Relaxed point defects in Si3As3Sb (C2/m)

Each is one defect in a periodic cell, named by the atoms that it adds and removes. Nearby atoms may have rearranged, and its site needn't be the most stable one. Unless it was free, the lattice is the bulk crystal's, which may come from another functional.

Si in place of one As atom (As23Sb8Si25, charge -1), loosely relaxed in r2SCAN+rVV10:
56
Lattice="-7.6773 -5.5883 0.0598 7.6773 -9.3139 -0.0598 -5.7393 0 11.8363" pbc="T T T"
As -1.628 -12.997 1.048
As -1.663 -9.33 0.999
As -1.619 -5.63 1.054
Si 2.414 -5.606 1.121
As -1.591 -1.839 1.1
Si 2.486 -9.336 1.21
Si -5.23 -7.432 1.219
Si -5.112 -3.717 1.306
Si -2.997 -11.165 1.729
Si 4.758 -9.284 1.722
Si -2.962 -7.473 1.751
Si -2.85 -3.734 1.887
As 1.436 -3.727 2.229
As 1.467 -7.467 2.296
As 1.6 -11.187 2.428
As -6.115 -5.569 2.434
As -3.113 -11.134 4.1
Si -4.675 -9.322 4.112
As 4.662 -9.212 4.09
As -3.077 -7.526 4.122
Si 3.069 -7.414 4.102
Si -4.451 -5.555 4.227
Si -2.873 -3.74 4.236
Si -4.379 -1.894 4.261
Sb -0.205 -5.657 5.2
Sb -7.843 -7.378 5.272
Sb 0.13 -9.375 5.401
Sb -7.473 -3.684 5.491
Sb -6.065 -9.328 6.308
Sb 1.837 -7.349 6.382
Sb -5.78 -5.717 6.477
Sb -5.619 -1.827 6.579
Si -8.938 -7.444 7.645
Si -1.278 -5.629 7.585
As -2.646 -11.192 7.733
Si -1.127 -9.336 7.675
As -2.73 -7.544 7.705
Si -8.781 -3.71 7.741
As -2.79 -3.745 7.666
As -10.382 -5.524 7.772
As -7.292 -11.174 9.422
As -7.282 -7.463 9.429
As 0.478 -9.298 9.476
As -7.194 -3.726 9.558
Si -2.83 -3.729 10.04
Si -2.729 -11.185 10.103
Si -2.787 -7.485 10.07
Si -10.446 -5.56 10.14
Si -8.236 -9.318 10.601
Si -0.517 -7.437 10.591
Si -0.466 -11.163 10.651
Si -8.179 -5.603 10.661
As -4.131 -5.619 10.726
As -4.077 -9.35 10.812
As -4.104 -1.831 10.761
As -4.047 -13.017 10.859

Si in place of one As atom (As23Sb8Si25, charge -3), loosely relaxed in r2SCAN+rVV10:
56
Lattice="-7.6773 -5.5883 0.0598 7.6773 -9.3139 -0.0598 -5.7393 0 11.8363" pbc="T T T"
As -1.697 -9.365 0.939
As -1.672 -12.983 1.053
As -1.602 -5.646 1.087
Si 2.368 -5.621 1.076
As -1.589 -1.812 1.142
Si 2.464 -9.377 1.183
Si -5.224 -7.445 1.219
Si -5.071 -3.759 1.389
Si -3.06 -11.158 1.728
Si 4.722 -9.275 1.72
Si -2.948 -7.502 1.731
Si -2.804 -3.736 1.96
As 1.391 -7.496 2.205
As 1.391 -3.737 2.167
As 1.611 -11.226 2.461
As -6.08 -5.623 2.496
As -3.259 -11.116 4.105
Si -4.76 -9.236 4.091
As 4.574 -9.165 4.079
As -2.992 -7.59 4.073
Si 2.944 -7.408 4.053
Si -4.298 -5.58 4.274
Si -2.8 -3.697 4.297
Si -4.389 -1.898 4.318
Sb -8.285 -7.174 5.139
Sb -0.317 -5.543 5.098
Sb 0.124 -9.491 5.393
Sb -7.266 -4.213 5.599
Sb -6.194 -8.858 6.244
Sb 1.713 -7.324 6.301
Sb -5.574 -1.855 6.627
Sb -5.2 -5.914 6.695
Si -1.291 -5.61 7.492
Si -9.009 -7.401 7.621
As -2.834 -3.742 7.608
As -2.51 -11.275 7.725
Si -1.048 -9.387 7.685
As -2.657 -7.6 7.675
As -10.395 -5.467 7.841
Si -8.643 -3.812 7.78
As -7.309 -11.153 9.354
As -7.281 -7.427 9.397
As 0.543 -9.291 9.505
As -7.106 -3.724 9.64
Si -2.765 -7.508 10.033
Si -2.849 -3.717 9.974
Si -2.662 -11.221 10.098
Si -10.412 -5.545 10.178
Si -8.256 -9.304 10.526
Si -0.505 -7.418 10.564
Si -0.412 -11.157 10.677
Si -8.142 -5.597 10.688
As -4.118 -5.638 10.662
As -4.048 -9.388 10.756
As -4.087 -1.81 10.756
As -3.988 -13.017 10.928

Si in place of one As atom (As23Sb8Si25, charge -2, atomic moments summing to 0.3 μB), loosely relaxed in r2SCAN+rVV10:
56
Lattice="-7.6773 -5.5883 0.0598 7.6773 -9.3139 -0.0598 -5.7393 0 11.8363" pbc="T T T"
As -1.634 -13.026 1.034
As -1.65 -9.327 1.014
As -1.624 -5.611 1.04
Si 2.441 -5.604 1.126
As -1.615 -1.858 1.063
Si 2.477 -9.336 1.178
Si -5.216 -7.448 1.214
Si -5.132 -3.731 1.265
Si -2.97 -11.178 1.719
Si 4.748 -9.308 1.691
Si -2.946 -7.461 1.737
Si -2.874 -3.735 1.86
As 1.488 -7.466 2.291
As 1.475 -3.735 2.265
As 1.576 -11.192 2.374
As -6.123 -5.587 2.407
As -3.071 -11.158 4.092
Si -4.608 -9.322 4.131
As 4.648 -9.257 4.059
As -3.055 -7.486 4.106
Si 3.093 -7.434 4.095
Si -4.465 -5.536 4.2
Si -2.898 -3.732 4.202
Si -4.422 -1.918 4.215
Sb -7.769 -7.401 5.348
Sb -0.09 -5.641 5.28
Sb 0.086 -9.356 5.389
Sb -7.534 -3.724 5.471
Sb -5.943 -9.319 6.365
Sb 1.878 -7.412 6.394
Sb -5.756 -5.689 6.465
Sb -5.69 -1.849 6.515
Si -1.241 -5.61 7.631
As -2.65 -11.196 7.719
Si -1.145 -9.337 7.683
Si -8.902 -7.462 7.693
As -2.689 -7.513 7.705
Si -8.814 -3.727 7.744
As -2.741 -3.746 7.689
As -10.357 -5.569 7.768
As -7.273 -11.179 9.47
As 0.462 -9.319 9.481
As -7.259 -7.453 9.476
As -7.212 -3.727 9.545
Si -2.753 -11.187 10.086
Si -2.781 -7.475 10.069
Si -10.446 -5.584 10.134
Si -2.8 -3.732 10.058
Si -0.494 -11.177 10.616
Si -8.213 -9.315 10.615
Si -0.517 -7.45 10.578
Si -8.184 -5.596 10.648
As -4.116 -5.608 10.734
As -4.063 -13.038 10.815
As -4.091 -9.336 10.782
As -4.101 -1.855 10.758

Sb in place of one Si atom (As24Sb9Si23, charge -1), relaxed in r2SCAN+rVV10:
56
Lattice="-7.6773 -5.5883 0.0598 7.6773 -9.3139 -0.0598 -5.7393 0 11.8363" pbc="T T T"
As -1.621 -13.004 1.012
As -1.703 -9.323 1.016
As -1.651 -5.609 1.135
Si 2.409 -5.604 1.13
As -1.627 -1.841 1.074
Si 2.473 -9.339 1.16
Si -5.302 -7.416 1.228
Si -5.245 -3.777 1.299
Si -3.007 -11.184 1.721
Si 4.745 -9.274 1.687
Si -3.016 -7.471 1.779
Si -2.952 -3.706 1.831
As -6.564 -5.601 2.04
As 1.434 -7.479 2.239
As 1.472 -3.734 2.29
As 1.564 -11.18 2.392
Si 3.033 -7.437 4.039
As -3.105 -11.204 4.094
Si -4.592 -9.358 4.148
As 4.647 -9.194 4.059
As -2.885 -7.681 4.144
As -2.742 -3.444 4.201
Si -4.454 -1.777 4.224
Sb -4.531 -5.539 4.305
Sb -0.132 -5.577 5.218
Sb -0.007 -9.422 5.29
Sb -7.575 -7.301 5.475
Sb -7.384 -3.782 5.593
Sb 1.741 -7.426 6.289
Sb -5.884 -9.376 6.406
Sb 2.022 -11.08 6.486
Sb -5.675 -5.634 6.949
Si -1.157 -9.351 7.626
Si -1.245 -5.607 7.581
As -2.658 -11.218 7.707
As -2.723 -7.514 7.687
Si -8.854 -7.445 7.735
As -2.726 -3.712 7.668
As -10.322 -5.551 7.798
Si -8.768 -3.711 7.782
As -7.265 -11.173 9.421
As 0.474 -9.3 9.415
As -7.254 -7.455 9.532
As -7.197 -3.72 9.6
Si -2.813 -3.741 10.025
Si -2.74 -11.174 10.068
Si -2.785 -7.478 10.057
Si -10.449 -5.578 10.17
Si -0.483 -11.137 10.62
Si -8.232 -9.339 10.619
Si -0.509 -7.443 10.556
Si -8.184 -5.589 10.728
As -4.12 -5.62 10.723
As -4.047 -13.005 10.817
As -4.09 -9.338 10.764
As -4.094 -1.875 10.753

Sb in place of one Si atom (As24Sb9Si23, charge -3), relaxed in r2SCAN+rVV10:
56
Lattice="-7.6773 -5.5883 0.0598 7.6773 -9.3139 -0.0598 -5.7393 0 11.8363" pbc="T T T"
As -1.681 -12.981 1.016
As -1.743 -9.368 0.994
As -1.627 -5.601 1.137
Si 2.347 -5.594 1.12
As -1.662 -1.853 1.085
Si 2.452 -9.344 1.179
Si -5.226 -7.422 1.318
Si -5.195 -3.764 1.376
Si 4.721 -9.268 1.691
Si -3.08 -11.178 1.759
Si -2.9 -7.476 1.923
Si -2.915 -3.724 1.932
As -6.507 -5.573 2.139
As 1.37 -7.487 2.207
As 1.46 -3.718 2.287
As 1.604 -11.178 2.457
Si 2.969 -7.412 4.01
As -3.295 -11.101 4.119
As 4.615 -9.133 4.052
Sb -4.637 -6.146 4.138
Si -4.635 -8.993 4.174
As -2.373 -7.853 4.23
As -2.763 -3.525 4.272
Si -4.367 -1.796 4.292
Sb -0.247 -5.629 5.135
Sb -0.121 -9.548 5.2
Sb -7.828 -7.374 5.394
Sb -7.255 -3.757 5.614
Sb 1.621 -7.517 6.216
Sb -6.035 -9.358 6.368
Sb -5.529 -1.75 6.629
Sb -5.709 -5.807 6.798
Si -1.301 -5.638 7.529
Si -1.173 -9.386 7.584
As -2.644 -11.267 7.705
As -2.749 -7.56 7.667
Si -8.952 -7.496 7.718
As -2.843 -3.759 7.662
As -10.34 -5.551 7.811
Si -8.728 -3.741 7.762
As -7.309 -11.208 9.37
As 0.452 -9.318 9.4
As -7.302 -7.498 9.497
As -7.187 -3.757 9.614
Si -2.805 -7.501 10.031
Si -2.847 -3.777 10.016
Si -2.73 -11.203 10.067
Si -10.44 -5.581 10.18
Si -0.537 -7.457 10.542
Si -0.477 -11.162 10.623
Si -8.267 -9.384 10.595
As -4.16 -5.652 10.705
Si -8.188 -5.624 10.737
As -4.084 -9.371 10.767
As -4.04 -1.878 10.822
As -4.014 -13.013 10.884

Sb in place of one Si atom (As24Sb9Si23, charge -5), loosely relaxed in r2SCAN+rVV10:
56
Lattice="-7.6773 -5.5883 0.0598 7.6773 -9.3139 -0.0598 -5.7393 0 11.8363" pbc="T T T"
As -0.805 -6.522 0.473
As -1.535 -1.672 1.034
As -1.71 -13.009 1.062
As -1.758 -9.3 1.053
Si 2.428 -9.322 1.217
Si -5.095 -7.338 1.235
Si 2.379 -5.604 1.176
Si -5.196 -3.755 1.295
Sb -2.687 -4.297 1.49
Si 4.715 -9.31 1.643
Si -2.81 -7.124 1.644
Si -3.032 -11.164 1.694
As 1.504 -3.687 2.201
As 1.441 -7.467 2.347
As 1.498 -11.167 2.351
As -6.23 -5.577 2.413
Si -4.589 -9.283 4.048
As 4.636 -9.304 4.025
As -3.086 -7.387 4.017
As -3.096 -11.145 4.069
Si 3.123 -7.453 4.102
Si -4.574 -5.531 4.183
Si -4.53 -1.864 4.196
As -3.114 -3.69 4.394
Sb -7.8 -7.429 5.236
Sb -0.044 -5.612 5.294
Sb -0.012 -9.284 5.366
Sb -7.604 -3.688 5.436
Sb -5.897 -9.257 6.317
Sb 1.889 -11.107 6.422
Sb 1.876 -7.409 6.394
Sb -5.871 -5.671 6.442
Si -8.972 -7.499 7.599
Si -1.278 -5.583 7.618
Si -1.216 -9.289 7.665
As -2.78 -7.469 7.715
As -10.393 -5.533 7.749
As -2.86 -3.76 7.677
Si -8.826 -3.707 7.745
As -2.702 -11.186 7.757
As 0.407 -9.267 9.431
As -7.383 -7.437 9.383
As -7.309 -11.156 9.46
As -7.201 -3.665 9.525
Si -2.748 -11.183 10.138
Si -2.815 -7.451 10.082
Si -10.33 -5.559 10.141
Si -2.768 -3.705 10.072
Si -8.202 -9.268 10.62
Si -0.548 -7.429 10.59
Si -0.47 -11.135 10.652
As -4.056 -13.053 10.8
As -4.119 -9.329 10.803
As -4.106 -5.575 10.761
As -4.021 -1.794 10.78
Si -8.087 -5.465 10.852

Sb in place of one Si atom (As24Sb9Si23, charge -2, atomic moments summing to 0.5 μB), loosely relaxed in r2SCAN+rVV10:
56
Lattice="-7.6773 -5.5883 0.0598 7.6773 -9.3139 -0.0598 -5.7393 0 11.8363" pbc="T T T"
As -1.665 -13.037 0.947
As -1.722 -9.38 1.027
As -1.628 -1.835 1.043
As -1.626 -5.618 1.13
Si 2.388 -5.614 1.132
Si 2.445 -9.351 1.161
Si -5.232 -7.414 1.263
Si -5.205 -3.742 1.315
Si -3.034 -11.241 1.735
Si 4.724 -9.29 1.655
Si -2.958 -7.486 1.841
Si -2.917 -3.714 1.818
As 1.399 -7.496 2.228
As -6.408 -5.574 2.209
As 1.504 -3.72 2.316
As 1.575 -11.179 2.445
As 4.689 -9.203 4.005
As -3.189 -11.32 4.121
Si 2.948 -7.573 4.066
Si -4.559 -9.387 4.179
As -2.791 -7.713 4.219
As -2.775 -3.546 4.173
Si -4.401 -1.784 4.287
Sb -4.591 -5.555 4.367
Sb -0.533 -9.605 5.053
Sb -0.167 -5.658 5.168
Sb -7.512 -7.303 5.532
Sb -7.287 -3.347 5.669
Sb 1.542 -7.935 6.221
Sb -5.891 -9.483 6.406
Sb -5.233 -1.605 6.736
Sb -5.756 -5.532 7.014
Si -1.327 -9.406 7.525
Si -1.253 -5.667 7.527
As -2.741 -3.74 7.636
Si -8.844 -7.473 7.74
As -2.82 -7.515 7.664
As -2.78 -11.291 7.756
As -10.261 -5.543 7.769
Si -8.749 -3.649 7.778
As 0.37 -9.355 9.306
As -7.283 -11.238 9.385
As -7.254 -7.504 9.546
As -7.205 -3.735 9.61
Si -2.848 -7.505 10.027
Si -2.823 -3.761 10.001
Si -2.796 -11.207 10.094
Si -10.426 -5.585 10.154
Si -0.565 -7.492 10.488
Si -0.528 -11.16 10.604
Si -8.244 -9.403 10.609
Si -8.171 -5.623 10.725
As -4.146 -5.625 10.724
As -4.067 -13.05 10.849
As -4.145 -9.37 10.778
As -4.065 -1.873 10.772

Sb in place of one As atom (As23Sb9Si24, charge -2), relaxed in r2SCAN+rVV10:
56
Lattice="-7.6773 -5.5883 0.0598 7.6773 -9.3139 -0.0598 -5.7393 0 11.8363" pbc="T T T"
As -1.708 -9.345 0.966
As -1.675 -12.984 1.063
As -1.611 -5.67 1.062
Si 2.363 -5.616 1.096
As -1.598 -1.81 1.101
Si 2.451 -9.36 1.181
Si -5.273 -7.454 1.196
Si -5.13 -3.759 1.366
Si -3.061 -11.153 1.735
Si 4.713 -9.276 1.715
Si -2.999 -7.5 1.721
Si -2.834 -3.745 1.788
As 1.397 -7.489 2.242
As 1.37 -3.742 2.185
As 1.572 -11.211 2.441
As -6.178 -5.631 2.441
As -3.234 -11.102 4.109
Si -4.77 -9.262 4.098
As 4.603 -9.152 4.078
As -3.058 -7.595 4.063
Si 2.983 -7.393 4.068
Si -4.495 -5.7 4.274
Sb -2.754 -3.708 4.347
Si -4.497 -1.757 4.331
Sb -8.166 -7.143 5.165
Sb -0.175 -5.627 5.186
Sb 0.11 -9.436 5.403
Sb -7.222 -4.089 5.625
Sb -6.175 -8.932 6.269
Sb 1.807 -7.364 6.365
Sb -5.598 -1.805 6.671
Sb -5.247 -5.891 6.752
Si -1.262 -5.617 7.54
Si -8.962 -7.399 7.628
As -2.8 -3.74 7.633
As -2.53 -11.253 7.713
Si -1.077 -9.353 7.689
As -2.677 -7.56 7.688
As -10.372 -5.475 7.823
Si -8.661 -3.786 7.775
As -7.295 -11.15 9.4
As -7.26 -7.43 9.408
As 0.526 -9.274 9.495
As -7.122 -3.716 9.627
Si -2.778 -7.489 10.047
Si -2.839 -3.715 9.996
Si -2.685 -11.205 10.088
Si -10.424 -5.549 10.165
Si -0.43 -11.144 10.644
Si -8.246 -9.292 10.552
Si -0.516 -7.413 10.581
Si -8.151 -5.602 10.665
As -4.126 -5.622 10.683
As -4.113 -1.816 10.724
As -4.065 -9.372 10.758
As -4.014 -13.015 10.893

As in place of one Si atom (As25Sb8Si23, charge -1), relaxed in r2SCAN+rVV10:
56
Lattice="-7.6773 -5.5883 0.0598 7.6773 -9.3139 -0.0598 -5.7393 0 11.8363" pbc="T T T"
As -1.622 -13.023 1.033
As -1.662 -9.322 1.037
As -1.649 -5.599 1.124
Si 2.435 -5.597 1.145
As -1.618 -1.845 1.063
Si 2.467 -9.333 1.163
Si -5.265 -7.426 1.259
Si -5.225 -3.759 1.307
Si -2.981 -11.182 1.741
Si 4.737 -9.293 1.695
Si -2.988 -7.475 1.792
Si -2.944 -3.696 1.831
As -6.409 -5.599 2.243
As 1.45 -7.466 2.254
As 1.482 -3.737 2.305
As 1.537 -11.177 2.371
As -3.097 -11.197 4.114
As 4.625 -9.234 4.068
Si 3.05 -7.443 4.057
Si -4.59 -9.342 4.165
As -2.941 -7.633 4.161
As -4.474 -5.573 4.222
As -2.845 -3.504 4.203
Si -4.503 -1.808 4.215
Sb -0.024 -9.376 5.292
Sb -0.113 -5.577 5.253
Sb -7.607 -7.352 5.42
Sb -7.477 -3.765 5.5
Sb 1.761 -7.432 6.313
Sb -5.883 -9.358 6.421
Sb 1.946 -11.104 6.455
Sb -5.668 -5.611 6.66
Si -1.181 -9.341 7.627
Si -1.237 -5.599 7.606
As -2.679 -11.222 7.709
As -2.729 -7.494 7.702
Si -8.845 -7.433 7.718
Si -8.797 -3.73 7.744
As -2.711 -3.699 7.693
As -10.353 -5.568 7.793
As -7.257 -11.174 9.444
As 0.456 -9.302 9.413
As -7.234 -7.443 9.518
As -7.204 -3.726 9.556
Si -2.752 -11.185 10.073
Si -2.784 -7.468 10.069
Si -2.789 -3.721 10.052
Si -10.446 -5.581 10.164
Si -0.488 -11.154 10.605
Si -8.201 -9.322 10.635
Si -0.511 -7.445 10.574
Si -8.179 -5.586 10.711
As -4.102 -5.597 10.744
As -4.058 -13.023 10.826
As -4.093 -9.335 10.767
As -4.089 -1.864 10.782

As in place of one Si atom (As25Sb8Si23, charge -3), loosely relaxed in r2SCAN+rVV10:
56
Lattice="-7.6773 -5.5883 0.0598 7.6773 -9.3139 -0.0598 -5.7393 0 11.8363" pbc="T T T"
As -1.674 -12.985 1.011
As -1.726 -9.363 0.994
Si 2.367 -5.597 1.125
As -1.647 -1.846 1.102
Si 2.457 -9.336 1.178
As -1.63 -5.595 1.152
Si -5.216 -7.429 1.328
Si -5.179 -3.753 1.409
Si 4.725 -9.265 1.696
Si -3.062 -11.176 1.769
Si -2.895 -7.482 1.93
Si -2.91 -3.717 1.961
As 1.374 -7.481 2.205
As -6.423 -5.588 2.271
As 1.459 -3.72 2.284
As 1.602 -11.159 2.466
Si 2.955 -7.413 4.018
As -3.312 -11.103 4.123
As 4.616 -9.116 4.053
As -4.716 -6.281 4.075
Si -4.65 -8.962 4.169
As -2.427 -7.824 4.245
As -2.856 -3.582 4.294
Si -4.365 -1.786 4.296
Sb -0.272 -5.631 5.116
Sb -0.181 -9.541 5.186
Sb -7.85 -7.38 5.38
Sb -7.254 -3.704 5.584
Sb 1.584 -7.536 6.202
Sb -6.06 -9.363 6.34
Sb -5.665 -5.809 6.553
Sb -5.523 -1.717 6.631
Si -1.311 -5.636 7.52
Si -1.181 -9.399 7.595
As -2.64 -11.288 7.73
As -2.756 -7.565 7.669
Si -8.954 -7.481 7.711
As -2.846 -3.747 7.669
As -10.333 -5.533 7.816
Si -8.701 -3.742 7.759
As -7.315 -11.211 9.363
As 0.46 -9.327 9.4
As -7.293 -7.483 9.488
As -7.161 -3.752 9.616
Si -2.803 -7.503 10.031
Si -2.834 -3.767 10.021
Si -2.72 -11.223 10.093
Si -10.422 -5.574 10.186
Si -0.534 -7.466 10.537
Si -0.463 -11.169 10.638
Si -8.252 -9.373 10.589
Si -8.17 -5.612 10.742
As -4.145 -5.643 10.713
As -4.076 -9.382 10.767
As -4.022 -1.866 10.831
As -4.013 -13.03 10.914

As in place of one Si atom (As25Sb8Si23, charge -5), loosely relaxed in r2SCAN+rVV10:
56
Lattice="-7.6773 -5.5883 0.0598 7.6773 -9.3139 -0.0598 -5.7393 0 11.8363" pbc="T T T"
As -1.675 -12.949 1
As -1.807 -9.28 1.047
Si -5.204 -7.421 1.043
Si 2.368 -5.576 1.094
As -1.643 -1.806 1.094
Si 2.457 -9.313 1.188
As -1.664 -5.6 1.18
Si -5.144 -3.738 1.396
Si 4.732 -9.231 1.688
Si -3.063 -11.142 1.761
Si -3.046 -7.392 2.049
Si -2.883 -3.687 1.957
As 1.387 -7.457 2.216
As -6.32 -5.626 2.223
As 1.49 -3.672 2.185
As 1.634 -11.145 2.485
As -4.592 -6.376 3.934
As 4.655 -9.072 4.036
Si 2.973 -7.387 4.024
As -3.302 -11.064 4.11
Si -4.581 -8.878 4.066
As -2.206 -7.83 4.311
As -2.837 -3.565 4.273
Si -4.312 -1.759 4.32
Sb -0.253 -5.623 5.118
Sb -0.233 -9.513 5.185
Sb -7.631 -7.291 5.487
Sb -7.111 -3.616 5.689
Sb 1.602 -7.566 6.206
Sb -5.905 -9.386 6.295
Sb -5.364 -1.611 6.704
Sb -5.621 -5.694 6.784
Si -1.285 -5.626 7.525
Si -1.202 -9.381 7.598
As -2.801 -3.732 7.62
As -2.759 -7.542 7.658
Si -8.889 -7.448 7.726
As -2.641 -11.27 7.759
As -10.262 -5.489 7.768
Si -8.644 -3.695 7.781
As -7.342 -11.162 9.418
As 0.44 -9.302 9.401
As -7.312 -7.483 9.558
As -7.181 -3.753 9.685
Si -2.819 -7.483 10.026
Si -2.901 -3.747 9.967
Si -2.743 -11.185 10.108
Si -10.464 -5.578 10.139
Si -0.554 -7.442 10.54
Si -0.49 -11.137 10.645
Si -8.343 -9.346 10.65
As -4.2 -1.847 10.575
As -4.188 -5.641 10.692
As -4.107 -9.35 10.787
Si -8.226 -5.62 10.789
As -4.018 -13.01 10.906

As in place of one Si atom (As25Sb8Si23, charge -2, atomic moments summing to 0.5 μB), relaxed in r2SCAN+rVV10:
56
Lattice="-7.6773 -5.5883 0.0598 7.6773 -9.3139 -0.0598 -5.7393 0 11.8363" pbc="T T T"
As -1.662 -13.02 1.025
As -1.664 -9.372 0.999
As -1.611 -5.572 1.095
As -1.645 -1.856 1.066
Si 2.441 -9.342 1.167
Si 2.415 -5.606 1.161
Si -5.192 -7.448 1.254
Si -5.164 -3.737 1.337
Si 4.712 -9.296 1.69
Si -3.008 -11.187 1.784
Si -2.886 -7.471 1.788
Si -2.91 -3.712 1.926
As 1.423 -7.475 2.258
As -6.302 -5.607 2.276
As 1.512 -3.709 2.309
As 1.549 -11.188 2.394
As -3.193 -11.131 4.142
As 4.607 -9.212 4.059
As -2.603 -7.646 4.128
Si 3.039 -7.419 4.052
Si -4.602 -9.045 4.18
As -4.856 -6.383 4.223
Si -4.43 -1.858 4.211
As -2.935 -3.65 4.253
Sb -0.137 -5.574 5.208
Sb -0.063 -9.429 5.269
Sb -7.745 -7.418 5.463
Sb -7.435 -3.781 5.49
Sb 1.706 -7.459 6.286
Sb 1.985 -11.113 6.445
Sb -5.917 -9.351 6.434
Sb -5.763 -5.698 6.701
Si -1.202 -9.369 7.611
Si -1.281 -5.61 7.564
As -2.696 -11.248 7.705
Si -8.93 -7.478 7.748
As -2.751 -7.522 7.674
Si -8.802 -3.748 7.712
As -2.802 -3.743 7.706
As -10.379 -5.574 7.808
As -7.296 -11.2 9.397
As 0.431 -9.319 9.406
As -7.274 -7.473 9.51
As -7.211 -3.742 9.532
Si -2.808 -7.485 10.047
Si -2.761 -11.216 10.075
Si -2.817 -3.761 10.062
Si -10.444 -5.583 10.171
Si -0.498 -11.174 10.607
Si -8.225 -9.366 10.618
Si -0.536 -7.457 10.558
Si -8.178 -5.592 10.704
As -4.102 -9.358 10.76
As -4.134 -5.626 10.761
As -4.071 -1.871 10.806
As -4.059 -13.044 10.872

As in place of one Sb atom (As25Sb7Si24, charge -2), relaxed in r2SCAN+rVV10:
56
Lattice="-7.6773 -5.5883 0.0598 7.6773 -9.3139 -0.0598 -5.7393 0 11.8363" pbc="T T T"
As -1.647 -9.331 1.039
As -1.645 -5.589 1.007
As -1.634 -1.847 1.04
As -1.633 -13.033 1.055
Si 2.456 -9.319 1.184
Si -5.221 -7.43 1.219
Si 2.445 -5.595 1.174
Si -5.215 -3.759 1.23
Si 4.731 -9.314 1.696
Si -2.962 -11.174 1.753
Si -2.953 -7.443 1.757
Si -2.946 -3.73 1.761
As 1.53 -11.196 2.34
As 1.502 -7.457 2.348
As 1.514 -3.716 2.321
As -6.168 -5.597 2.372
As -3.031 -11.156 4.125
As 4.651 -9.303 4.071
As -3.027 -7.404 4.096
Si 3.131 -7.441 4.136
As -3.014 -3.761 4.102
Si -4.524 -9.268 4.171
Si -4.505 -1.898 4.187
Si -4.669 -5.58 4.399
Sb 0.1 -9.354 5.379
Sb -7.619 -7.361 5.438
Sb 0.077 -5.543 5.365
Sb -7.6 -3.801 5.431
Sb 1.917 -7.436 6.438
Sb -5.749 -9.221 6.472
Sb -5.731 -1.954 6.491
As -6.525 -5.581 7.027
As -2.714 -11.161 7.719
Si -1.18 -9.329 7.656
As -2.679 -7.455 7.683
Si -8.893 -7.439 7.676
As -10.442 -5.601 7.742
Si -1.182 -5.573 7.651
Si -8.867 -3.781 7.675
As -2.739 -3.775 7.713
As 0.445 -9.314 9.449
As -7.236 -11.17 9.505
As -7.297 -7.457 9.456
As -7.29 -3.719 9.467
Si -2.799 -11.148 10.071
Si -2.776 -7.455 10.064
Si -10.493 -5.593 10.114
Si -2.8 -3.754 10.065
Si -0.539 -11.145 10.603
Si -0.505 -7.447 10.599
Si -8.213 -5.589 10.612
Si -8.217 -9.337 10.658
As -4.106 -13.02 10.781
As -4.121 -9.291 10.796
As -4.12 -5.614 10.783
As -4.114 -1.887 10.771
